Relaxed structures: Fm-3m MgO(100) on P63/mmc InGaO3(11-20)

8 cells of MgO(100) on 1 of InGaO3(11-20), with [011] along [1-100]; the film is strained by +1.6% and −2.8% in the plane and +0.5% along its normal. The learned potential PET-MAD placed the film on the substrate, for up to three pairs of terminations. DFT then relaxed up to 6 Å on each side of the interface, with the rest of the substrate held and the rest of the film rigid, and the same atoms of each slab alone.

The strained slab of Fm-3m MgO(100) alone (72 Mg and 72 O atoms), relaxed in r2SCAN+rVV10:
144
Lattice="5.753 0 0 0 12.0271 0 0 0 30.24" pbc="T T F"
O 0.012 0.214 6.673
O 2.889 0.214 6.673
Mg 1.45 1.717 6.713
Mg 4.327 1.717 6.713
O 0.012 3.22 6.673
O 2.889 3.22 6.673
Mg 1.45 4.724 6.713
Mg 4.327 4.724 6.713
O 0.012 6.227 6.673
O 2.889 6.227 6.673
Mg 1.45 7.731 6.713
Mg 4.327 7.731 6.713
O 0.012 9.234 6.673
O 2.889 9.234 6.673
Mg 1.45 10.737 6.713
Mg 4.327 10.737 6.713
Mg 0.012 0.214 8.799
Mg 2.889 0.214 8.799
O 1.45 1.717 8.806
O 4.327 1.717 8.806
Mg 0.012 3.22 8.799
Mg 2.889 3.22 8.799
O 1.45 4.724 8.806
O 4.327 4.724 8.806
Mg 0.012 6.227 8.799
Mg 2.889 6.227 8.799
O 1.45 7.731 8.806
O 4.327 7.731 8.806
Mg 0.012 9.234 8.799
Mg 2.889 9.234 8.799
O 1.45 10.737 8.806
O 4.327 10.737 8.806
O 0.012 0.214 10.91
O 2.889 0.214 10.91
Mg 1.451 1.717 10.911
Mg 4.327 1.717 10.911
O 0.012 3.22 10.91
O 2.889 3.22 10.91
Mg 1.451 4.724 10.911
Mg 4.327 4.724 10.911
O 0.012 6.227 10.91
O 2.889 6.227 10.91
Mg 1.451 7.731 10.911
Mg 4.327 7.731 10.911
O 0.012 9.234 10.91
O 2.889 9.234 10.91
Mg 1.451 10.737 10.911
Mg 4.327 10.737 10.911
Mg 0.013 0.214 13.017
Mg 2.889 0.214 13.017
O 1.451 1.717 13.017
O 4.327 1.717 13.017
Mg 0.013 3.22 13.017
Mg 2.889 3.22 13.017
O 1.451 4.724 13.017
O 4.327 4.724 13.017
Mg 0.013 6.227 13.017
Mg 2.889 6.227 13.017
O 1.451 7.731 13.017
O 4.327 7.731 13.017
Mg 0.013 9.234 13.017
Mg 2.889 9.234 13.017
O 1.451 10.737 13.017
O 4.327 10.737 13.017
O 0.013 0.214 15.12
O 2.889 0.214 15.12
Mg 1.451 1.717 15.12
Mg 4.327 1.717 15.12
O 0.013 3.22 15.12
O 2.889 3.22 15.12
Mg 1.451 4.724 15.12
Mg 4.327 4.724 15.12
O 0.013 6.227 15.12
O 2.889 6.227 15.12
Mg 1.451 7.731 15.12
Mg 4.327 7.731 15.12
O 0.013 9.234 15.12
O 2.889 9.234 15.12
Mg 1.451 10.737 15.12
Mg 4.327 10.737 15.12
Mg 0.013 0.214 17.223
Mg 2.889 0.214 17.223
O 1.451 1.717 17.223
O 4.327 1.717 17.223
Mg 0.013 3.22 17.223
Mg 2.889 3.22 17.223
O 1.451 4.724 17.223
O 4.327 4.724 17.223
Mg 0.013 6.227 17.223
Mg 2.889 6.227 17.223
O 1.451 7.731 17.223
O 4.327 7.731 17.223
Mg 0.013 9.234 17.223
Mg 2.889 9.234 17.223
O 1.451 10.737 17.223
O 4.327 10.737 17.223
O 0.011 0.213 19.311
O 2.887 0.213 19.311
Mg 1.449 1.717 19.329
Mg 4.326 1.717 19.329
O 0.011 3.22 19.311
O 2.887 3.22 19.311
Mg 1.449 4.723 19.329
Mg 4.326 4.723 19.329
O 0.011 6.227 19.311
O 2.887 6.227 19.311
Mg 1.449 7.73 19.329
Mg 4.326 7.73 19.329
O 0.011 9.233 19.311
O 2.887 9.233 19.311
Mg 1.449 10.737 19.329
Mg 4.326 10.737 19.329
Mg 0.01 0.213 21.428
Mg 2.887 0.213 21.428
O 1.448 1.716 21.409
O 4.324 1.716 21.409
Mg 0.01 3.22 21.428
Mg 2.887 3.22 21.428
O 1.448 4.723 21.409
O 4.324 4.723 21.409
Mg 0.01 6.227 21.428
Mg 2.887 6.227 21.428
O 1.448 7.73 21.409
O 4.324 7.73 21.409
Mg 0.01 9.234 21.428
Mg 2.887 9.234 21.428
O 1.448 10.737 21.409
O 4.324 10.737 21.409
O 0.01 0.213 23.536
O 2.886 0.213 23.536
Mg 1.448 1.716 23.521
Mg 4.324 1.716 23.521
O 0.01 3.22 23.536
O 2.886 3.22 23.536
Mg 1.448 4.723 23.521
Mg 4.324 4.723 23.521
O 0.01 6.227 23.536
O 2.886 6.227 23.536
Mg 1.448 7.73 23.521
Mg 4.324 7.73 23.521
O 0.01 9.233 23.536
O 2.886 9.233 23.536
Mg 1.448 10.737 23.521
Mg 4.324 10.737 23.521
